Relaxed structures from a DFT study of an N vacancy near the interface of SiO2 on the polar faces of GaN

They can include metastable forms and reference structures, such as a clean host or a free molecule. Learned potentials proposed many of the starting structures, and made any amorphous part.

A reaction's end (Ga79H7N74O73Si33, charge +2), relaxed in r2SCAN:
266
Lattice="11.4786 0 0 -0.4415 11.4701 0 0.483 -0.349 25.1699" pbc="T T T"
N 2.29 8.853 0.421
N 8.452 7.206 0.493
N 4.583 11.107 0.573
N 9.38 4.181 0.686
N 3.205 5.745 0.693
N 0.104 6.484 0.693
N 5.402 8.019 0.66
N 1.869 0.46 0.828
N 0.992 3.467 0.819
N 6.237 4.882 0.774
N 10.698 9.562 0.812
N 7.721 10.347 0.832
N 10.31 1.181 0.878
N 7.186 1.925 0.909
N 4.098 2.724 0.975
Ga 8.022 5.439 1.2
Ga 1.859 7.075 1.233
Ga 10.245 7.738 1.229
Ga 4.056 9.348 1.186
Ga 6.747 0.092 1.334
Ga 3.7 0.866 1.292
Ga 11.118 4.746 1.335
Ga 4.97 6.226 1.316
Ga 7.191 8.548 1.297
Ga 1.015 10.091 1.293
Ga 8.987 2.427 1.394
Ga 2.735 4.01 1.386
Ga 0.553 1.702 1.474
Ga 5.867 3.175 1.504
Ga 9.449 10.889 1.474
N 8.071 5.503 3.237
N 1.883 7.05 3.233
N 10.239 7.777 3.233
N 4.079 9.316 3.205
N 6.739 0.093 3.307
N 3.657 0.865 3.289
N 2.729 3.995 3.328
N 11.131 4.729 3.303
N 4.957 6.274 3.292
N 7.177 8.528 3.266
N 1.006 10.066 3.265
N 0.579 1.679 3.402
N 8.967 2.439 3.355
N 9.407 10.846 3.405
N 5.848 3.177 3.505
Ga 6.316 5.049 3.757
Ga 1.891 0.364 3.949
Ga 7.254 1.823 3.931
Ga 3.963 2.645 3.912
Ga 9.376 4.233 3.941
Ga 3.183 5.775 3.922
Ga 0.107 6.527 3.886
Ga 8.504 7.276 3.92
Ga 5.401 8.07 3.903
Ga 2.333 8.819 3.913
Ga 10.732 9.541 3.933
Ga 4.53 11.075 3.935
Ga 10.295 1.162 4.011
Ga 0.97 3.477 3.979
Ga 7.631 10.304 3.956
Ga 5.88 3.387 5.779
N 1.901 0.392 5.908
N 7.169 1.943 5.883
N 4.067 2.718 5.881
N 0.989 3.464 5.914
N 9.35 4.242 5.9
N 3.224 5.757 5.878
N 0.115 6.52 5.865
N 8.472 7.264 5.893
N 5.424 8.027 5.886
N 2.343 8.83 5.881
N 10.735 9.558 5.891
N 7.615 10.336 5.918
N 4.543 11.094 5.904
N 10.274 1.168 5.96
Ga 3.663 0.906 6.549
Ga 8.928 2.447 6.541
Ga 11.154 4.732 6.535
Ga 1.883 7.052 6.504
Ga 10.272 7.799 6.539
Ga 9.404 10.822 6.546
Ga 6.734 0.155 6.569
Ga 0.589 1.67 6.566
Ga 2.739 3.99 6.556
Ga 8.137 5.524 6.636
Ga 4.891 6.332 6.62
Ga 7.176 8.563 6.582
Ga 4.094 9.325 6.573
Ga 1.009 10.09 6.575
H 5.981 3.366 7.735
N 1.928 7.041 8.426
N 6.759 0.147 8.521
N 3.644 0.91 8.496
N 0.604 1.667 8.518
N 8.91 2.449 8.462
N 2.712 4.006 8.49
N 11.128 4.712 8.47
N 4.992 6.263 8.54
N 10.254 7.794 8.484
N 7.19 8.557 8.536
N 4.124 9.318 8.536
N 1.013 10.091 8.548
N 9.429 10.808 8.492
N 8.008 5.502 8.557
N 5.851 3.242 8.732
Ga 10.271 1.166 9.027
Ga 0.153 6.519 9.009
Ga 4.003 2.716 9.109
Ga 4.54 11.136 9.144
Ga 1.903 0.395 9.24
Ga 7.202 1.909 9.205
Ga 0.961 3.453 9.204
Ga 9.372 4.204 9.154
Ga 3.193 5.764 9.201
Ga 8.511 7.299 9.219
Ga 5.455 8.049 9.231
Ga 2.331 8.796 9.152
Ga 10.744 9.543 9.221
Ga 7.673 10.343 9.18
Ga 6.267 5.038 9.36
N 10.227 1.187 10.898
N 0.224 6.522 10.867
N 3.98 2.762 10.98
N 7.129 1.952 11.127
N 9.349 4.209 11.078
N 3.228 5.766 11.111
N 2.372 8.799 11.092
N 7.737 10.366 11.12
N 4.533 11.156 11.117
N 0.894 3.43 11.216
N 8.506 7.267 11.18
N 5.478 8.056 11.233
N 1.929 0.409 11.284
N 6.216 4.971 11.316
N 10.787 9.486 11.253
Ga 4.12 9.349 11.517
Ga 11.105 4.848 11.623
Ga 6.799 0.152 11.738
Ga 0.427 1.565 11.734
Ga 8.929 2.417 11.705
Ga 10.351 7.592 11.696
Ga 9.536 10.909 11.698
Ga 3.747 1.048 11.782
Ga 5.716 3.116 11.781
Ga 2.708 4.002 11.824
Ga 8.026 5.457 11.818
Ga 1.89 7.004 11.799
Ga 7.27 8.62 11.906
Ga 1.094 10.037 11.93
Ga 4.902 6.281 12.005
O 10.625 6.06 13.054
O 10.976 0.342 13.186
O 4.891 2.035 13.224
H 2.72 3.956 13.345
H 1.676 6.934 13.305
O 8.944 1.985 13.456
O 6.198 11.267 13.462
O 8.202 5.293 13.592
O 7.422 8.918 13.694
O 1.5 9.788 13.661
O 4.806 6.39 13.812
Si 9.838 0.926 14.278
Si 9.627 5.579 14.272
Si 7.087 10.335 14.429
O 8.519 11.103 14.736
Si 4.981 2.427 14.837
O 6.077 3.644 14.866
O 10.189 4.239 14.943
O 3.155 8.081 14.914
Si 2.404 9.513 14.959
O 3.579 10.646 14.959
Si 3.931 6.681 15.149
O 3.53 2.912 15.343
O 2.829 5.482 15.333
O 9.653 6.826 15.295
O 10.599 1.673 15.485
O 5.471 1.199 15.749
O 1.007 3.485 15.697
O 6.122 10.23 15.736
Si 10.918 3.202 15.949
Si 2.512 4.019 15.953
O 7.386 5.857 16.032
Si 4.76 11.082 15.994
Si 6.793 4.329 16.163
O 1.547 9.606 16.308
Si 8.537 6.955 16.451
O 4.79 6.803 16.552
O 7.921 3.31 16.698
O 8.208 8.535 16.652
O 10.512 9.894 16.856
O 5.63 4.455 17.29
O 10.363 3.366 17.475
O 2.649 4.105 17.535
Si 0.503 9.614 17.515
Si 9.036 9.663 17.493
O 4.235 10.823 17.497
O 8.117 10.981 17.682
Si 5.28 5.943 17.864
O 9.131 6.482 17.878
Si 8.831 3.212 18.049
O 0.537 8.181 18.294
O 0.914 10.808 18.549
O 6.613 6.438 18.689
O 8.588 1.827 18.825
Si 2.759 4.876 18.933
O 4.077 5.826 18.93
Si 4.886 -0.161 19.029
Si 8.019 0.327 18.993
O 9.395 9.206 19.015
O 6.428 0.292 19.149
O 8.363 4.368 19.094
Si 8.144 5.976 19.065
O 1.468 5.814 19.199
O 3.997 1.171 19.305
Si 1 7.313 19.584
O 2.909 3.677 19.987
O 4.042 10.057 20.008
Si 1.199 -0.122 20.075
O 2.27 8.062 20.249
O 1.639 1.421 20.296
Si 3.12 2.115 20.299
O 8.156 11.088 20.342
Si 9.439 10.113 20.365
O 8.602 6.624 20.466
O 10.705 11.105 20.516
O 11.242 7.148 20.645
Si 2.879 9.394 20.93
O 1.702 10.494 21.07
Si 9.78 7.374 21.282
O 9.476 8.955 21.484
O 3.938 2.208 21.697
O 5.361 0.055 22.302
O 3.253 8.954 22.468
Si 4.825 1.475 22.801
O 9.681 6.752 22.817
O 5.745 8.949 23.363
O 4.918 4.464 23.508
O 11.065 4.563 23.523
O 2.316 5.032 23.543
O 1.117 7.64 23.49
O 6.034 2.226 23.608
O 9.75 2.208 23.622
O 6.973 6.542 23.641
O 1.119 1.198 23.71
O 8.359 4.417 23.656
Si 2.276 8.704 23.748
Ga 5.601 10.686 23.725
O 7.782 -0.246 23.823
O 4.274 6.908 23.776
O 8.302 8.624 23.823
O 9.912 10.634 23.811
Ga 6.6 3.994 23.935
Ga 0.747 5.894 23.88
Si 8.53 7.041 23.909
O 1.6 10.188 23.869
O 3.707 0.998 23.959
Si 9.793 3.751 24.024
Si 5.736 7.553 24.045
Ga 10.855 0.876 24.057
Si 3.765 5.384 24.055
Si 2.297 0.267 24.23
Si 8.444 10.158 24.223
H 7.62 1.559 25.05
H 1.473 3.061 24.964
H 11.127 9.335 24.964
H 4.695 2.404 25.128

A reaction's end (Ga79H7N74O73Si33, charge +2), relaxed in r2SCAN:
266
Lattice="11.4786 0 0 -0.4415 11.4701 0 0.483 -0.349 25.1699" pbc="T T T"
N 2.306 8.864 0.426
N 8.463 7.222 0.495
N 4.597 11.126 0.597
N 9.39 4.193 0.707
N 3.223 5.749 0.713
N 0.123 6.505 0.695
N 5.413 8.024 0.679
N 1.894 0.473 0.842
N 1.025 3.473 0.829
N 6.245 4.896 0.753
N 10.713 9.575 0.818
N 7.726 10.366 0.841
N 10.322 1.194 0.894
N 7.196 1.937 0.898
N 4.119 2.733 0.97
Ga 8.016 5.456 1.196
Ga 1.883 7.084 1.239
Ga 10.255 7.75 1.23
Ga 4.072 9.362 1.195
Ga 3.721 0.89 1.331
Ga 11.151 4.757 1.297
Ga 4.993 6.226 1.341
Ga 7.2 8.564 1.304
Ga 1.033 10.102 1.298
Ga 6.758 0.117 1.364
Ga 8.983 2.426 1.398
Ga 2.771 4.01 1.418
Ga 0.57 1.71 1.48
Ga 5.884 3.195 1.508
Ga 9.46 10.897 1.478
N 8.069 5.52 3.242
N 1.905 7.057 3.241
N 10.248 7.784 3.236
N 4.092 9.328 3.213
N 6.752 0.133 3.339
N 3.682 0.903 3.328
N 11.19 4.743 3.284
N 4.986 6.272 3.318
N 7.187 8.549 3.271
N 1.021 10.078 3.272
N 0.585 1.684 3.409
N 8.959 2.453 3.378
N 2.775 3.986 3.362
N 9.418 10.855 3.411
N 5.877 3.209 3.461
Ga 9.432 4.268 3.783
Ga 6.319 5.021 3.854
Ga 3.208 5.778 3.935
Ga 0.128 6.547 3.872
Ga 8.506 7.292 3.926
Ga 5.414 8.076 3.912
Ga 2.348 8.829 3.917
Ga 10.745 9.551 3.935
Ga 4.541 11.087 3.947
Ga 1.913 0.38 3.952
Ga 10.296 1.172 4.008
Ga 7.2 1.893 3.99
Ga 4.076 2.683 3.991
Ga 1.013 3.47 3.97
Ga 7.637 10.328 3.957
H 8.316 3.845 5.439
N 1.892 0.377 5.912
N 7.175 1.933 5.944
N 4.077 2.703 5.948
N 0.976 3.452 5.909
N 9.172 4.222 5.872
N 3.247 5.75 5.89
N 0.102 6.503 5.857
N 8.471 7.284 5.896
N 5.422 8.041 5.891
N 2.339 8.82 5.885
N 10.741 9.539 5.893
N 7.628 10.338 5.92
N 4.537 11.084 5.918
N 10.294 1.143 5.963
Ga 11.213 4.745 6.54
Ga 1.905 7.04 6.505
Ga 10.254 7.785 6.546
Ga 6.733 0.113 6.58
Ga 3.642 0.875 6.566
Ga 0.598 1.653 6.579
Ga 8.949 2.316 6.63
Ga 5.832 3.164 6.601
Ga 2.742 3.991 6.566
Ga 7.9 5.601 6.643
Ga 4.977 6.287 6.591
Ga 7.17 8.576 6.582
Ga 4.093 9.307 6.58
Ga 1.006 10.074 6.583
Ga 9.415 10.793 6.555
N 11.095 4.701 8.441
N 1.908 7.033 8.424
N 6.747 0.135 8.528
N 3.632 0.894 8.509
N 0.594 1.657 8.525
N 8.908 2.43 8.505
N 5.828 3.231 8.512
N 2.689 4.001 8.496
N 4.975 6.261 8.535
N 10.24 7.788 8.488
N 7.179 8.557 8.537
N 4.112 9.306 8.543
N 9.423 10.798 8.498
N 7.987 5.508 8.566
N 1.002 10.083 8.556
Ga 0.136 6.517 9.006
Ga 10.273 1.145 9.057
Ga 4.016 2.717 9.087
Ga 9.339 4.213 9.141
Ga 7.142 1.93 9.173
Ga 0.948 3.441 9.207
Ga 3.186 5.762 9.19
Ga 8.493 7.295 9.225
Ga 5.444 8.031 9.228
Ga 2.321 8.786 9.156
Ga 10.736 9.532 9.231
Ga 7.663 10.338 9.19
Ga 4.528 11.12 9.15
Ga 1.898 0.385 9.255
Ga 6.23 4.979 9.294
N 10.22 1.172 10.917
N 0.207 6.506 10.859
N 3.973 2.754 10.959
N 7.106 1.952 11.1
N 9.335 4.202 11.064
N 3.212 5.758 11.102
N 2.359 8.788 11.095
N 7.728 10.36 11.127
N 4.521 11.142 11.123
N 0.877 3.421 11.212
N 8.492 7.263 11.182
N 5.468 8.045 11.232
N 1.919 0.402 11.293
N 6.197 4.947 11.271
N 10.777 9.474 11.261
Ga 4.109 9.334 11.519
Ga 11.086 4.836 11.621
Ga 6.787 0.15 11.728
Ga 8.909 2.41 11.687
Ga 10.337 7.579 11.697
Ga 9.525 10.896 11.715
Ga 3.739 1.043 11.776
Ga 0.417 1.555 11.75
Ga 5.7 3.111 11.769
Ga 2.699 3.993 11.807
Ga 8.001 5.446 11.79
Ga 1.876 6.99 11.795
Ga 7.255 8.612 11.909
Ga 1.084 10.027 11.935
Ga 4.894 6.263 11.982
O 10.607 6.05 13.048
O 10.973 0.339 13.198
O 4.872 2.035 13.215
H 2.707 3.929 13.328
H 1.649 6.919 13.3
O 8.931 1.981 13.441
O 6.638 -0.182 13.459
O 8.175 5.29 13.568
O 7.401 8.924 13.694
O 1.477 9.779 13.668
O 4.803 6.364 13.793
Si 9.825 0.929 14.275
Si 9.596 5.575 14.257
Si 7.075 10.344 14.424
O 8.511 11.104 14.732
Si 4.961 2.427 14.829
O 6.061 3.639 14.86
O 10.153 4.239 14.938
O 3.167 8.078 14.877
Si 2.399 9.5 14.951
O 3.565 10.644 14.95
Si 3.93 6.673 15.127
O 3.508 2.914 15.331
O 2.817 5.485 15.317
O 9.627 6.829 15.273
O 10.579 1.681 15.482
O 5.445 1.2 15.745
O 0.984 3.501 15.679
O 6.11 10.238 15.731
Si 10.898 3.211 15.942
Si 2.493 4.024 15.939
O 7.375 5.851 16.021
Si 4.743 11.081 15.987
Si 6.779 4.323 16.156
O 1.555 9.572 16.31
Si 8.522 6.955 16.44
O 4.785 6.798 16.534
O 8.199 8.535 16.646
O 7.907 3.304 16.693
O 10.515 9.88 16.848
O 5.618 4.453 17.285
O 10.35 3.374 17.47
O 2.628 4.11 17.522
Si 0.504 9.6 17.512
Si 9.037 9.659 17.485
O 4.22 10.813 17.489
O 8.126 10.984 17.671
Si 5.27 5.943 17.852
O 9.12 6.479 17.865
Si 8.818 3.214 18.044
O 0.532 8.173 18.3
O 0.917 10.8 18.54
O 6.604 6.44 18.677
O 8.579 1.828 18.819
Si 2.751 4.872 18.923
O 4.064 5.828 18.914
Si 4.883 -0.17 19.019
Si 8.018 0.324 18.981
O 9.391 9.202 19.007
O 6.427 0.278 19.129
O 8.349 4.37 19.088
Si 8.135 5.979 19.056
O 1.46 5.805 19.204
O 3.999 1.166 19.292
Si 0.999 7.306 19.588
O 2.911 3.669 19.97
O 4.039 10.053 20.003
Si 1.2 -0.131 20.067
O 2.274 8.05 20.248
O 1.647 1.41 20.293
Si 3.126 2.109 20.289
O 8.154 11.088 20.331
Si 9.437 10.113 20.355
O 8.6 6.627 20.456
O 10.703 11.105 20.501
O 11.241 7.146 20.65
Si 2.879 9.386 20.927
O 1.694 10.477 21.064
Si 9.775 7.377 21.278
O 9.473 8.958 21.478
O 3.953 2.207 21.681
O 5.364 0.052 22.311
O 3.261 8.949 22.463
Si 4.839 1.484 22.793
O 9.678 6.758 22.813
O 5.742 8.966 23.402
O 4.922 4.465 23.51
O 1.122 7.663 23.494
O 6.056 2.235 23.584
O 9.769 2.221 23.635
O 11.077 4.582 23.552
O 2.326 5.046 23.561
O 6.981 6.56 23.646
O 1.135 1.209 23.733
O 8.372 4.427 23.66
Ga 5.61 10.708 23.746
O 7.795 -0.231 23.817
O 4.284 6.912 23.792
O 8.314 8.641 23.829
Si 2.293 8.716 23.752
O 9.924 10.647 23.824
Ga 6.608 4 23.936
Ga 0.762 5.918 23.881
Si 8.537 7.058 23.912
O 1.632 10.206 23.875
O 3.721 1.026 23.956
Si 9.801 3.764 24.036
Ga 10.871 0.888 24.07
Si 3.779 5.388 24.073
Si 5.743 7.562 24.066
Si 2.323 0.284 24.243
Si 8.452 10.176 24.231
H 7.636 1.556 25.039
H 1.528 3.059 24.974
H 11.141 9.348 24.97
H 4.692 2.406 25.123

A reaction's end (Ga79H7N74O73Si33, charge +2), relaxed in r2SCAN:
266
Lattice="11.4786 0 0 -0.4415 11.4701 0 0.483 -0.349 25.1699" pbc="T T T"
N 2.288 8.878 0.419
N 8.444 7.221 0.502
N 4.583 11.132 0.595
N 9.367 4.197 0.7
N 3.204 5.762 0.72
N 0.09 6.499 0.694
N 5.401 8.035 0.67
N 1.874 0.482 0.842
N 0.992 3.485 0.838
N 6.237 4.898 0.753
N 10.695 9.58 0.818
N 7.71 10.372 0.842
N 10.301 1.205 0.899
N 7.18 1.945 0.905
N 4.099 2.74 0.97
Ga 8.007 5.453 1.225
Ga 1.843 7.103 1.198
Ga 10.233 7.756 1.231
Ga 4.059 9.369 1.189
Ga 3.704 0.893 1.325
Ga 11.108 4.758 1.337
Ga 4.992 6.235 1.317
Ga 7.188 8.57 1.304
Ga 1.012 10.113 1.296
Ga 6.745 0.126 1.367
Ga 8.966 2.443 1.422
Ga 2.742 4.007 1.399
Ga 0.547 1.718 1.486
Ga 5.866 3.201 1.512
Ga 9.443 10.907 1.48
N 1.846 7.098 3.211
N 10.23 7.791 3.235
N 4.081 9.331 3.21
N 6.737 0.14 3.34
N 3.664 0.907 3.326
N 11.126 4.735 3.311
N 8.047 5.515 3.261
N 4.968 6.286 3.304
N 7.176 8.553 3.269
N 1.006 10.091 3.27
N 0.571 1.696 3.415
N 8.934 2.45 3.386
N 2.747 4.01 3.362
N 9.408 10.859 3.41
N 5.847 3.218 3.465
Ga 3.154 5.843 3.749
Ga 6.306 5.024 3.864
Ga 0.082 6.534 3.875
Ga 8.493 7.29 3.926
Ga 5.41 8.085 3.913
Ga 2.335 8.852 3.905
Ga 10.73 9.555 3.934
Ga 4.533 11.094 3.947
Ga 1.894 0.391 3.954
Ga 10.276 1.179 4.014
Ga 7.184 1.907 4.002
Ga 4.051 2.682 3.984
Ga 0.975 3.488 3.986
Ga 9.36 4.243 3.952
Ga 7.627 10.335 3.956
H 3.878 4.917 5.386
N 1.889 0.372 5.914
N 7.153 1.931 5.943
N 0.959 3.45 5.926
N 9.32 4.249 5.909
N 3.37 5.659 5.882
N 0.133 6.497 5.856
N 8.493 7.269 5.895
N 5.447 8.037 5.891
N 2.362 8.798 5.873
N 10.745 9.546 5.892
N 7.631 10.334 5.917
N 4.54 11.076 5.918
N 10.268 1.161 5.963
N 4.054 2.71 5.955
Ga 8.928 2.444 6.55
Ga 11.114 4.721 6.543
Ga 1.858 7.061 6.496
Ga 10.27 7.786 6.541
Ga 9.413 10.814 6.549
Ga 6.745 0.117 6.58
Ga 3.642 0.86 6.567
Ga 0.569 1.644 6.576
Ga 5.828 3.15 6.606
Ga 8.032 5.519 6.604
Ga 5.14 6.279 6.627
Ga 7.203 8.568 6.58
Ga 4.117 9.296 6.583
Ga 1.01 10.07 6.579
Ga 2.656 3.882 6.67
N 1.951 7.004 8.395
N 6.761 0.126 8.528
N 3.644 0.885 8.509
N 0.606 1.649 8.526
N 8.917 2.437 8.468
N 5.839 3.224 8.515
N 11.135 4.693 8.475
N 8.018 5.492 8.55
N 10.271 7.775 8.483
N 7.203 8.547 8.535
N 4.135 9.294 8.541
N 1.024 10.067 8.549
N 9.439 10.792 8.493
N 2.702 3.98 8.553
N 5.014 6.253 8.551
Ga 10.267 1.151 9.033
Ga 0.163 6.495 9.007
Ga 4.045 2.695 9.111
Ga 9.369 4.2 9.144
Ga 2.346 8.773 9.148
Ga 7.172 1.925 9.158
Ga 0.946 3.428 9.242
Ga 3.225 5.75 9.196
Ga 8.517 7.276 9.211
Ga 5.473 8.028 9.238
Ga 10.751 9.525 9.222
Ga 7.681 10.331 9.184
Ga 4.545 11.112 9.151
Ga 1.907 0.376 9.253
Ga 6.272 4.965 9.296
N 10.233 1.169 10.901
N 0.237 6.505 10.862
N 3.994 2.742 10.976
N 7.125 1.943 11.092
N 9.357 4.195 11.072
N 3.236 5.752 11.103
N 2.379 8.776 11.085
N 7.745 10.352 11.122
N 4.536 11.133 11.123
N 0.895 3.41 11.241
N 8.514 7.255 11.172
N 5.489 8.039 11.236
N 1.933 0.393 11.291
N 6.221 4.936 11.274
N 10.794 9.47 11.252
Ga 4.128 9.325 11.52
Ga 11.106 4.834 11.628
Ga 6.806 0.143 11.723
Ga 8.926 2.403 11.682
Ga 10.357 7.576 11.689
Ga 9.54 10.893 11.699
Ga 3.755 1.03 11.785
Ga 0.427 1.544 11.753
Ga 5.725 3.099 11.775
Ga 2.721 3.986 11.817
Ga 8.024 5.44 11.791
Ga 1.9 6.984 11.8
Ga 7.279 8.604 11.906
Ga 1.101 10.017 11.925
Ga 4.92 6.254 11.984
O 10.625 6.055 13.049
O 10.98 0.333 13.19
O 4.894 2.023 13.223
H 2.75 3.944 13.338
H 1.683 6.912 13.305
O 8.938 1.972 13.436
O 6.209 11.277 13.453
O 8.19 5.304 13.57
O 7.422 8.917 13.692
O 1.504 9.77 13.656
O 4.823 6.362 13.794
Si 9.834 0.923 14.271
Si 9.613 5.579 14.258
Si 7.088 10.336 14.422
O 8.521 11.1 14.735
Si 4.978 2.421 14.835
O 6.077 3.635 14.864
O 10.167 4.236 14.931
O 3.189 8.078 14.881
Si 2.413 9.496 14.95
O 3.572 10.646 14.96
Si 3.95 6.67 15.128
O 3.525 2.911 15.336
O 2.836 5.484 15.317
O 9.647 6.825 15.283
O 10.594 1.678 15.473
O 0.999 3.499 15.669
O 6.119 10.229 15.726
O 5.463 1.196 15.753
Si 10.912 3.208 15.934
Si 2.507 4.023 15.937
O 7.391 5.845 16.027
Si 4.757 11.077 15.991
Si 6.794 4.319 16.16
O 1.554 9.561 16.301
Si 8.537 6.951 16.445
O 4.804 6.795 16.534
O 8.206 8.53 16.646
O 7.921 3.299 16.696
O 10.518 9.879 16.851
O 5.631 4.448 17.287
O 10.365 3.37 17.463
O 2.63 4.114 17.52
Si 0.509 9.597 17.508
Si 9.039 9.655 17.487
O 4.237 10.808 17.495
O 8.127 10.979 17.674
Si 5.284 5.939 17.853
O 9.133 6.48 17.872
Si 8.835 3.209 18.043
O 0.534 8.173 18.302
O 0.928 10.799 18.53
O 6.616 6.433 18.683
O 8.597 1.824 18.82
Si 2.757 4.876 18.92
O 4.073 5.829 18.911
Si 4.893 -0.169 19.024
Si 8.026 0.324 18.984
O 9.39 9.196 19.009
O 6.435 0.286 19.137
O 8.368 4.366 19.088
Si 8.148 5.974 19.061
O 1.468 5.809 19.207
O 4.005 1.165 19.295
Si 1.002 7.308 19.592
O 2.919 3.672 19.965
O 4.05 10.053 20.008
Si 1.204 -0.127 20.055
O 1.644 1.417 20.276
Si 3.125 2.111 20.284
O 2.275 8.057 20.25
O 8.16 11.086 20.335
Si 9.441 10.109 20.355
O 8.607 6.622 20.463
O 10.71 11.1 20.491
O 11.246 7.145 20.657
Si 2.881 9.394 20.927
O 1.702 10.492 21.058
Si 9.78 7.376 21.285
O 9.478 8.958 21.481
O 3.938 2.209 21.683
O 5.348 0.056 22.312
O 3.247 8.958 22.469
Si 4.822 1.486 22.796
O 9.677 6.763 22.823
O 5.731 8.972 23.388
O 4.904 4.464 23.526
O 11.059 4.572 23.537
O 1.107 7.663 23.502
O 6.038 2.237 23.588
O 9.742 2.223 23.631
O 8.355 4.432 23.647
O 2.308 5.055 23.569
O 6.969 6.565 23.642
O 1.113 1.222 23.736
Si 2.268 8.728 23.748
Ga 5.599 10.712 23.745
O 7.783 -0.229 23.815
O 4.274 6.915 23.79
O 8.305 8.642 23.834
O 9.912 10.653 23.829
Ga 6.597 4.002 23.937
Ga 0.732 5.913 23.88
Si 8.526 7.057 23.917
O 1.604 10.216 23.871
O 3.702 1.028 23.957
Si 9.78 3.766 24.034
Ga 10.848 0.898 24.078
Si 3.762 5.395 24.073
Si 5.733 7.569 24.056
Si 2.299 0.294 24.242
Si 8.44 10.178 24.233
H 7.627 1.568 25.046
H 1.478 3.077 24.983
H 11.122 9.355 24.971
H 4.678 2.412 25.123
